Relaxed crystal structures

FeSc2Al2O6N (P63mc), relaxed in r2SCAN+U:
{"group": "P6_3mc", "cell": {"a": 3.222, "c": 28.358}, "sites": [["Al", "2a", 0, 0, 0.25], ["O", "2b", "1/3", "2/3", 0.2491], ["O", "2a", 0, 0, 0.1839], ["Sc", "2b", "1/3", "2/3", 0.1489], ["O", "2b", "1/3", "2/3", 0.612], ["Fe", "2b", "1/3", "2/3", 0.5422], ["N", "2b", "1/3", "2/3", 0.0228], ["Al", "2b", "1/3", "2/3", 0.9532], ["O", "2b", "1/3", "2/3", 0.4514], ["O", "2b", "1/3", "2/3", 0.8869], ["Sc", "2b", "1/3", "2/3", 0.3518], ["O", "2a", 0, 0, 0.8153]]}

FeIn2Ga2O6N (P63mc), relaxed in r2SCAN+U:
{"group": "P6_3mc", "cell": {"a": 3.32, "c": 29.133}, "sites": [["Ga", "2a", 0, 0, 0.25], ["O", "2b", "1/3", "2/3", 0.2492], ["O", "2a", 0, 0, 0.1824], ["In", "2b", "1/3", "2/3", 0.1468], ["O", "2b", "1/3", "2/3", 0.6098], ["Fe", "2b", "1/3", "2/3", 0.5418], ["N", "2b", "1/3", "2/3", 0.0262], ["Ga", "2b", "1/3", "2/3", 0.957], ["O", "2b", "1/3", "2/3", 0.4557], ["O", "2b", "1/3", "2/3", 0.8893], ["In", "2b", "1/3", "2/3", 0.3535], ["O", "2a", 0, 0, 0.8169]]}

FeSc2Ga2O6N (P63mc), relaxed in r2SCAN+U:
{"group": "P6_3mc", "cell": {"a": 3.284, "c": 28.668}, "sites": [["Ga", "2a", 0, 0, 0.25], ["O", "2b", "1/3", "2/3", 0.247], ["O", "2a", 0, 0, 0.1809], ["Sc", "2b", "1/3", "2/3", 0.1483], ["O", "2b", "1/3", "2/3", 0.6117], ["Fe", "2b", "1/3", "2/3", 0.5436], ["N", "2b", "1/3", "2/3", 0.0255], ["Ga", "2b", "1/3", "2/3", 0.9553], ["O", "2b", "1/3", "2/3", 0.4514], ["O", "2b", "1/3", "2/3", 0.886], ["Sc", "2b", "1/3", "2/3", 0.3534], ["O", "2a", 0, 0, 0.817]]}

FeIn2Al2O6N (P63mc), relaxed in r2SCAN+U:
{"group": "P6_3mc", "cell": {"a": 3.255, "c": 28.944}, "sites": [["Al", "2a", 0, 0, 0.25], ["O", "2b", "1/3", "2/3", 0.2498], ["O", "2a", 0, 0, 0.185], ["In", "2b", "1/3", "2/3", 0.1476], ["O", "2b", "1/3", "2/3", 0.6096], ["Fe", "2b", "1/3", "2/3", 0.5407], ["N", "2b", "1/3", "2/3", 0.0231], ["Al", "2b", "1/3", "2/3", 0.9551], ["O", "2b", "1/3", "2/3", 0.4542], ["O", "2b", "1/3", "2/3", 0.89], ["In", "2b", "1/3", "2/3", 0.3525], ["O", "2a", 0, 0, 0.8148]]}

FeIn2GaAlO6N (P63mc), relaxed in r2SCAN+U:
{"group": "P6_3mc", "cell": {"a": 3.289, "c": 29.005}, "sites": [["Al", "2a", 0, 0, 0.25], ["O", "2b", "1/3", "2/3", 0.2493], ["O", "2a", 0, 0, 0.1852], ["In", "2b", "1/3", "2/3", 0.1489], ["O", "2b", "1/3", "2/3", 0.6112], ["Fe", "2b", "1/3", "2/3", 0.5429], ["N", "2b", "1/3", "2/3", 0.0262], ["Ga", "2b", "1/3", "2/3", 0.9563], ["O", "2b", "1/3", "2/3", 0.4548], ["O", "2b", "1/3", "2/3", 0.8879], ["In", "2b", "1/3", "2/3", 0.3515], ["O", "2a", 0, 0, 0.8141]]}

ZnFeIn2Ga2O7N (P3m1), relaxed in r2SCAN+U:
{"group": "P3m1", "cell": {"a": 3.314, "c": 17.146}, "sites": [["Ga", "1a", 0, 0, 0], ["O", "1b", "1/3", "2/3", 0.0018], ["O", "1a", 0, 0, 0.1152], ["In", "1b", "1/3", "2/3", 0.1756], ["O", "1c", "2/3", "1/3", 0.239], ["Fe", "1c", "2/3", "1/3", 0.3543], ["N", "1b", "1/3", "2/3", 0.3817], ["Ga", "1b", "1/3", "2/3", 0.4994], ["O", "1c", "2/3", "1/3", 0.5017], ["O", "1b", "1/3", "2/3", 0.6146], ["Zn", "1c", "2/3", "1/3", 0.6472], ["O", "1c", "2/3", "1/3", 0.7623], ["In", "1b", "1/3", "2/3", 0.8239], ["O", "1a", 0, 0, 0.8866]]}

ZnFeIn2Ga2O7N (Cm), relaxed in r2SCAN+U:
{"group": "Cm", "cell": {"a": 10.525, "b": 6.177, "c": 6.112, "beta": 125.28}, "sites": [["Zn", "2a", 0, 0, 0], ["Fe", "2a", 0.3654, 0, 0.114], ["In", "4b", 0.1198, 0.2515, 0.6169], ["Ga", "2a", 0.3777, 0, 0.6414], ["Ga", "2a", 0.7327, 0, 0.2125], ["O", "2a", 0.1355, 0, 0.8761], ["O", "2a", 0.1474, 0, 0.404], ["O", "2a", 0.6087, 0, 0.3479], ["O", "4b", 0.3631, 0.2422, 0.3525], ["O", "4b", 0.3716, 0.2253, 0.8717], ["N", "2a", 0.6005, 0, 0.8339]]}

CuFeSc2O5 (Pna21), relaxed in r2SCAN+U:
{"group": "Pna2_1", "cell": {"a": 10.571, "b": 3.215, "c": 12.145}, "sites": [["Sc", "4a", 0.2128, 0.2376, 0], ["Sc", "4a", 0.0397, 0.2428, 0.3321], ["Cu", "4a", 0.9941, 0.6561, 0.1076], ["Fe", "4a", 0.2614, 0.7108, 0.2199], ["O", "4a", 0.1696, 0.748, 0.3628], ["O", "4a", 0.32, 0.7411, 0.0611], ["O", "4a", 0.1302, 0.293, 0.1648], ["O", "4a", 0.4395, 0.7572, 0.2633], ["O", "4a", 0.4175, 0.2357, 0.4658]]}

CuFeSc2O5 (Pmn21), relaxed in r2SCAN+U:
{"group": "Pmn2_1", "cell": {"a": 3.261, "b": 5.291, "c": 12.111}, "sites": [["Cu", "2a", 0, 0.0126, 0], ["Fe", "2a", 0, 0.4596, 0.115], ["Sc", "2a", 0, 0.1014, 0.7333], ["Sc", "2a", 0, 0.4114, 0.4006], ["O", "2a", 0, 0.1044, 0.1579], ["O", "2a", 0, 0.3552, 0.586], ["O", "2a", 0, 0.3838, 0.9549], ["O", "2a", 0, 0.6454, 0.2628], ["O", "2a", 0, 0.8451, 0.8611]]}
